Relaxed crystal structures

LaInO3 (Pnma), relaxed in PBE:
{"group": "Pnma", "cell": {"a": 6.007, "b": 8.346, "c": 5.769}, "sites": [["La", "4c", 0.0551, 0.25, 0.483], ["In", "4a", 0, 0, 0], ["O", "4c", 0.45, 0.25, 0.6191], ["O", "8d", 0.1973, 0.5631, 0.695]]}

InTaO4 (P2/c), relaxed in PBE:
{"group": "P2/c", "cell": {"a": 4.884, "b": 5.876, "c": 5.219, "beta": 91.37}, "sites": [["In", "2f", 0.5, 0.6762, 0.25], ["Ta", "2e", 0, 0.1712, 0.25], ["O", "4g", 0.2129, 0.8964, 0.4364], ["O", "4g", 0.2593, 0.3774, 0.3997]]}

Ca2InTaO6 (P21/c), relaxed in PBE:
{"group": "P2_1/n", "cell": {"a": 5.563, "b": 5.768, "c": 7.999, "beta": 89.83}, "sites": [["Ca", "4e", 0.9859, 0.0536, 0.2467], ["In", "2c", 0.5, 0, 0.5], ["Ta", "2b", 0.5, 0, 0], ["O", "4e", 0.1069, 0.4577, 0.2621], ["O", "4e", 0.6846, 0.2868, 0.0612], ["O", "4e", 0.7083, 0.3111, 0.4487]]}

In4Hf3O12 (R3), relaxed in PBE:
{"group": "R3", "cell": {"a": 9.654, "c": 8.883}, "sites": [["In", "3a", 0, 0, 0], ["In", "9b", 0.2478, 0.2141, 0.3463], ["Hf", "9b", 0.7418, 0.7914, 0.6493], ["O", "9b", 0.223, 0.1816, 0.1057], ["O", "9b", 0.8006, 0.8118, 0.8775], ["O", "9b", 0.1952, 0.9754, 0.391], ["O", "9b", 0.8331, 0.0331, 0.611]]}

InHfTaO6 (P42nm), relaxed in PBE:
{"group": "P4_2nm", "cell": {"a": 4.881, "c": 9.626}, "sites": [["In", "2a", 0, 0, 0], ["Hf", "2a", 0, 0, 0.3315], ["Ta", "2a", 0, 0, 0.666], ["O", "4c", 0.3142, 0.3142, 0.0062], ["O", "4c", 0.3032, 0.3032, 0.3194], ["O", "4c", 0.2915, 0.2915, 0.6734]]}

InHfTaO6 (P-1), relaxed in PBE:
{"group": "P-1", "cell": {"a": 5.877, "b": 4.861, "c": 8.175, "alpha": 88.37, "beta": 102.98, "gamma": 91.08}, "sites": [["Hf", "1a", 0, 0, 0], ["Hf", "1e", 0.5, 0.5, 0], ["Ta", "2i", 0.7863, 0.0059, 0.3335], ["In", "2i", 0.2767, 0.5042, 0.3381], ["O", "2i", 0.0341, 0.1975, 0.2265], ["O", "2i", 0.7621, 0.7831, 0.1199], ["O", "2i", 0.9079, 0.2176, 0.5382], ["O", "2i", 0.5502, 0.2578, 0.2244], ["O", "2i", 0.2559, 0.7062, 0.0985], ["O", "2i", 0.3948, 0.2597, 0.5676]]}

InHfTaO6 (P21), relaxed in PBE:
{"group": "P2_1", "cell": {"a": 5.902, "b": 4.857, "c": 8.107, "beta": 101.84}, "sites": [["Hf", "2a", 0.2534, 0, -0.0008], ["Ta", "2a", 0.0354, 0.0077, 0.3352], ["In", "2a", 0.4808, 0.0079, 0.6647], ["O", "2a", 0.2648, 0.2204, 0.2168], ["O", "2a", 0.0092, 0.7898, 0.124], ["O", "2a", 0.1374, 0.2573, 0.5458], ["O", "2a", 0.1982, 0.771, 0.7702], ["O", "2a", 0.4935, 0.2182, 0.9016], ["O", "2a", 0.3281, 0.8038, 0.4395]]}

In2Hf5O13 (P1), relaxed in PBE:
{"group": "P1", "cell": {"a": 6.349, "b": 6.269, "c": 6.376, "alpha": 101.35, "beta": 101, "gamma": 99.98}, "sites": [["In", "1a", 0.988, 0.988, 0.988], ["In", "1a", 0.5605, 0.2443, 0.1574], ["Hf", "1a", 0.133, 0.5233, 0.2286], ["Hf", "1a", 0.2762, 0.0642, 0.5585], ["Hf", "1a", 0.4321, 0.6936, 0.86], ["Hf", "1a", 0.8067, 0.3866, 0.694], ["Hf", "1a", 0.7466, 0.8173, 0.4064], ["O", "1a", 0.7503, 0.7375, 0.7265], ["O", "1a", 0.3083, 0.0159, 0.8941], ["O", "1a", 0.8472, 0.2948, -0.0018], ["O", "1a", 0.0287, 0.8284, 0.2737], ["O", "1a", 0.5797, 0.0838, 0.4711], ["O", "1a", 0.4714, 0.5775, 0.1849], ["O", "1a", 0.2211, 0.2359, 0.2894], ["O", "1a", 0.6732, 0.9267, 0.1049], ["O", "1a", 0.1186, 0.5782, 0.9012], ["O", "1a", 0.9783, 0.117, 0.6182], ["O", "1a", 0.3094, 0.7272, 0.5461], ["O", "1a", 0.4814, 0.3796, 0.743], ["O", "1a", 0.8499, 0.4818, 0.4031]]}

Lu2Hf5O13 (P1), relaxed in PBE:
{"group": "P1", "cell": {"a": 6.395, "b": 6.243, "c": 6.315, "alpha": 100.06, "beta": 100.85, "gamma": 99.27}, "sites": [["Lu", "1a", 0.988, 0.988, 0.988], ["Lu", "1a", 0.5592, 0.255, 0.1638], ["Hf", "1a", 0.1323, 0.5342, 0.2461], ["Hf", "1a", 0.2769, 0.069, 0.5706], ["Hf", "1a", 0.4336, 0.7049, 0.877], ["Hf", "1a", 0.8035, 0.3974, 0.7115], ["Hf", "1a", 0.7456, 0.8256, 0.416], ["O", "1a", 0.7326, 0.7344, 0.7316], ["O", "1a", 0.317, 0.0146, 0.9021], ["O", "1a", 0.8565, 0.3037, 0.016], ["O", "1a", 0.0304, 0.8442, 0.2928], ["O", "1a", 0.5837, 0.1028, 0.4819], ["O", "1a", 0.4673, 0.5969, 0.2018], ["O", "1a", 0.2261, 0.2452, 0.2985], ["O", "1a", 0.6774, 0.9321, 0.1133], ["O", "1a", 0.1111, 0.6004, 0.916], ["O", "1a", 0.9784, 0.1157, 0.6446], ["O", "1a", 0.3098, 0.7338, 0.5568], ["O", "1a", 0.4819, 0.3796, 0.7771], ["O", "1a", 0.8536, 0.4941, 0.4182]]}

Lu2In2Hf3O12 (P1), relaxed in PBE:
{"group": "P1", "cell": {"a": 6.301, "b": 6.372, "c": 6.297, "alpha": 99.41, "beta": 99.43, "gamma": 100.11}, "sites": [["In", "1a", 0, 0, 0], ["In", "1a", 0.5956, 0.3101, 0.1359], ["Lu", "1a", 0.1329, 0.6031, 0.3043], ["Lu", "1a", 0.3108, 0.1377, 0.6023], ["Hf", "1a", 0.3962, 0.6967, 0.8582], ["Hf", "1a", 0.8653, 0.3944, 0.7021], ["Hf", "1a", 0.7064, 0.8614, 0.393], ["O", "1a", 0.3316, 0.0611, 0.9332], ["O", "1a", 0.9191, 0.3227, 0.0633], ["O", "1a", 0.063, 0.9312, 0.3269], ["O", "1a", 0.6794, 0.8865, 0.064], ["O", "1a", 0.0737, 0.674, 0.9137], ["O", "1a", 0.9112, 0.0713, 0.677], ["O", "1a", 0.5979, 0.1735, 0.423], ["O", "1a", 0.4281, 0.5806, 0.1733], ["O", "1a", 0.1732, 0.429, 0.5882], ["O", "1a", 0.4442, 0.8164, 0.5782], ["O", "1a", 0.5778, 0.4419, 0.8069], ["O", "1a", 0.818, 0.5891, 0.4575]]}
